Relaxed crystal structures

YGe15Si2 (P-3m1), relaxed in PBEsol:
{"group": "P-3m1", "cell": {"a": 3.998, "c": 57.93}, "sites": [["Si", "2c", 0, 0, 0.0202], ["Si", "2d", "2/3", "1/3", 0.0287], ["Y", "2d", "1/3", "2/3", 0.0596], ["Ge", "2c", 0, 0, 0.0935], ["Ge", "2d", "1/3", "2/3", 0.1111], ["Ge", "2d", "1/3", "2/3", 0.1533], ["Ge", "2d", "2/3", "1/3", 0.1672], ["Ge", "2d", "2/3", "1/3", 0.2097], ["Ge", "2c", 0, 0, 0.2239], ["Ge", "2c", 0, 0, 0.2663], ["Ge", "2d", "1/3", "2/3", 0.2805], ["Ge", "2d", "1/3", "2/3", 0.323], ["Ge", "2d", "2/3", "1/3", 0.3372], ["Ge", "2d", "2/3", "1/3", 0.3796], ["Ge", "2c", 0, 0, 0.3938], ["Ge", "2c", 0, 0, 0.4362], ["Ge", "2d", "1/3", "2/3", 0.4505], ["Ge", "2d", "1/3", "2/3", 0.4929]]}
